Relaxed structures from a DFT study of these cases:
- an N dangling bond (backed by three Ga) with added H near the interface of SiO2 on GaN(1-100)
- an N dangling bond (backed by three Ga) near the interface of SiO2 on GaN(1-100)

They can include metastable forms and reference structures, such as a clean host or a free molecule. Learned potentials proposed many of the starting structures, and made any amorphous part.

A periodic cell (Ga80H4N80O70Si35), relaxed in r2SCAN:
269
Lattice="12.7344 0 0 0 10.3688 0 -0.7418 0.9081 25.2844" pbc="T T T"
N 10.896 4.71 0.414
Ga 10.908 2.737 0.592
N 4.577 4.848 0.629
Ga 10.936 7.943 0.65
Ga 1.395 8.049 0.608
N 10.855 9.896 0.646
N 1.466 10.039 0.6
Ga 1.407 2.801 0.681
N 7.716 4.618 0.698
N 1.398 4.755 0.667
Ga 7.742 8.023 0.694
Ga 4.597 2.89 0.799
Ga 4.553 8.068 0.805
N 4.626 10.022 0.828
Ga 7.736 2.706 0.943
N 7.702 9.992 0.904
Ga 12.523 0.244 1.496
Ga 9.341 5.37 1.545
Ga 12.484 5.43 1.469
N 12.514 2.194 1.571
Ga 2.971 5.487 1.593
N 9.346 7.318 1.627
N 12.55 7.382 1.589
Ga 9.351 0.218 1.724
Ga 2.989 0.288 1.692
N 2.985 2.24 1.678
N 9.409 2.163 1.724
Ga 6.173 5.433 1.654
N 2.923 7.428 1.674
N 6.164 7.377 1.686
Ga 6.152 0.274 1.839
N 6.115 2.213 1.831
N 12.506 4.792 3.348
Ga 12.512 2.829 3.412
N 2.973 4.816 3.433
N 9.35 4.78 3.418
Ga 12.533 8.013 3.425
N 12.529 9.977 3.375
Ga 9.375 2.828 3.519
Ga 2.969 2.861 3.497
N 6.155 4.808 3.495
Ga 2.943 8.031 3.503
Ga 6.161 8.006 3.525
Ga 9.353 7.977 3.466
N 9.353 9.934 3.527
N 2.968 9.988 3.499
Ga 6.151 2.858 3.606
N 6.151 9.955 3.612
Ga 1.353 5.435 4.337
Ga 10.947 5.425 4.346
Ga 10.965 0.228 4.383
Ga 1.354 0.255 4.371
N 1.36 2.211 4.373
N 7.777 2.192 4.446
N 10.964 2.185 4.409
Ga 4.548 5.449 4.4
Ga 7.771 5.428 4.391
N 1.357 7.386 4.414
N 4.542 7.394 4.425
N 7.765 7.372 4.424
N 10.959 7.375 4.391
Ga 7.773 0.233 4.457
Ga 4.541 0.253 4.458
N 4.537 2.207 4.452
Ga 1.366 2.841 6.21
Ga 10.943 2.834 6.234
N 1.365 4.797 6.189
N 4.558 4.801 6.238
N 7.763 4.79 6.234
N 10.937 4.791 6.2
Ga 10.956 8.014 6.236
N 1.368 9.978 6.213
N 10.95 9.968 6.227
Ga 4.549 2.847 6.266
Ga 7.766 2.836 6.269
Ga 1.371 8.023 6.251
Ga 4.546 8.023 6.268
Ga 7.759 8.015 6.261
N 4.545 9.972 6.275
N 7.761 9.967 6.281
N -0.208 2.194 7.144
N 2.95 2.2 7.144
Ga 2.951 5.437 7.138
Ga 12.519 5.432 7.145
N 6.156 2.198 7.151
N 9.358 2.197 7.178
Ga 6.164 5.433 7.15
Ga 9.357 5.427 7.155
N -0.199 7.383 7.205
N 2.952 7.389 7.204
N 6.148 7.383 7.17
N 9.366 7.379 7.162
Ga -0.205 10.609 7.159
Ga 2.947 10.614 7.163
Ga 6.15 10.611 7.164
Ga 9.364 10.609 7.166
Ga -0.213 2.839 8.965
Ga 2.959 2.84 8.966
Ga 6.153 2.844 8.976
Ga 9.344 2.841 9.012
N -0.218 4.797 8.988
N 2.953 4.798 8.971
N 6.166 4.797 8.991
N 9.353 4.788 9
Ga 6.141 8.016 9.01
Ga 9.37 8.022 8.995
N -0.203 9.965 8.994
N 2.954 9.972 8.993
N 6.14 9.965 8.988
N 9.353 9.98 9.004
Ga -0.18 8.018 9.06
Ga 2.955 8.027 9.06
N 1.372 2.179 9.861
N 4.56 2.187 9.866
N 7.714 2.22 9.931
N 10.959 2.211 9.922
Ga 4.556 5.443 9.878
Ga 7.765 5.407 9.936
Ga 10.932 5.415 9.949
Ga 1.37 5.458 9.909
N 7.763 7.358 9.864
Ga 1.379 10.583 9.941
Ga 4.547 10.595 9.913
Ga 7.725 10.622 9.888
Ga 10.957 10.609 9.922
N 4.547 7.392 9.986
N 10.953 7.367 9.955
N 1.4 7.401 10.084
H 9.321 1.747 11.299
Ga 1.384 2.871 11.638
Ga 4.542 2.845 11.665
N 1.36 4.833 11.719
N 4.559 4.802 11.682
Ga 7.768 8.022 11.654
N 10.952 9.935 11.742
N 4.528 9.96 11.735
N 7.717 9.96 11.691
Ga 7.644 2.868 11.823
Ga 11.005 2.886 11.785
N 7.777 4.79 11.807
N 10.916 4.812 11.81
Ga 10.961 7.992 11.782
N 1.385 9.934 11.766
Ga 4.57 8.026 11.852
Ga 1.412 8.015 12.021
N 9.334 2.037 12.282
N 2.948 2.227 12.528
N -0.147 2.144 12.623
N 6.242 7.332 12.621
N 6.071 2.134 12.734
Ga 2.981 5.415 12.656
Ga 6.134 5.384 12.669
N 9.32 7.414 12.663
Ga -0.203 10.54 12.705
Ga 6.133 10.536 12.677
Ga 9.327 10.526 12.66
Ga 2.958 10.615 12.729
Ga -0.204 5.377 12.766
Ga 9.343 5.428 12.824
N -0.236 7.322 12.919
N 3.097 7.368 13.116
Si 2.889 2.867 14.171
O 5.99 4.402 14.192
O 2.88 4.454 14.159
O 6.095 9.531 14.205
H 2.879 10.283 14.206
Si 0.038 2.758 14.258
Si 5.748 2.832 14.344
O -0.188 4.34 14.262
Si 6.368 7.957 14.27
Si 9.217 8.147 14.283
O -0.23 9.614 14.284
O 9.154 9.748 14.253
Si 12.155 8.071 14.527
O 9.486 5.058 14.599
O 1.509 2.3 14.796
O 4.262 2.356 14.836
Si 3.626 7.475 14.9
O 7.821 7.571 14.905
O 5.204 7.069 14.957
O 10.614 7.732 14.957
O 11.653 1.916 15.059
O 6.654 2.128 15.443
O 3.682 8.913 15.693
O 0.179 7.38 15.766
O 2.847 6.442 15.863
Si 9.368 4.703 16.163
O 7.908 4.113 16.489
Si 11.372 2.289 16.602
O 10.402 3.549 16.62
Si 7.278 2.684 16.82
O 8.253 1.459 17.137
O 0.048 2.705 17.263
O 9.593 5.873 17.256
Si 3.896 9.168 17.298
O 10.784 1.031 17.423
Si 0.098 7.589 17.386
Si 2.785 6.417 17.497
O 0.394 9.169 17.581
O 2.793 10.299 17.667
O 1.244 6.592 17.955
O 3.632 7.713 17.98
O 5.29 9.637 18.006
O 6.319 2.95 18.077
Si 9.364 1.071 18.201
O 3.421 5.099 18.176
O 11.474 7.29 18.186
Si 1.433 9.99 18.493
Si 10.113 6.536 18.628
Si 0.432 2.504 18.818
O 9.04 10.018 18.815
O 0.809 0.965 19.09
O 1.645 3.464 19.134
O 8.937 7.507 19.154
O 9.4 2.237 19.329
O 4.157 2.797 19.37
Si 3.11 4.016 19.351
Si 5.743 2.558 19.524
Si 5.631 9.848 19.606
O 1.825 8.998 19.682
O 11.938 2.942 19.75
O 6.05 1.018 19.856
O 10.44 5.597 19.934
Si 8.555 8.898 19.854
O 6.939 8.98 20.054
Si 10.589 2.392 20.424
O 4.309 9.554 20.519
O 6.378 3.427 20.744
O 3.152 4.653 20.826
Si 2.912 8.766 20.833
O 3.297 7.218 20.893
O 10.893 0.907 20.953
O 8.167 5.332 21.159
O 5.485 5.842 21.224
O 9.421 9.094 21.228
Si 9.768 5.078 21.325
O 10.087 3.494 21.488
Si 6.69 4.796 21.541
Si 3.885 5.886 21.526
O 12.061 8.983 21.779
Si 10.716 9.909 21.796
O 2.068 9.14 22.15
O 10.353 5.765 22.708
Si 0.587 9.287 22.792
O 3.486 5.807 23.107
O 0.323 10.876 23.111
O 6.694 4.685 23.166
O 10.538 10.429 23.312
O 2.635 0.898 23.845
O 8.218 11.049 23.824
O 8.273 6.61 23.941
O 5.434 11.082 23.888
Si 9.88 6.471 24.099
O 5.635 6.833 24.131
O 0.55 8.429 24.158
Si 9.752 1.042 24.285
Si 1.1 1.294 24.259
Si 6.901 5.861 24.25
O 10.098 2.607 24.363
O 0.789 2.858 24.362
Si 4.042 6.636 24.366
O 10.441 7.933 24.366
Si 6.867 1.178 24.545
Si 4.036 1.312 24.501
O 4.082 2.908 24.541
O 3.479 8.116 24.519
H 7.052 8.735 24.471
O 6.963 2.751 24.663
H 0.688 6.004 24.986
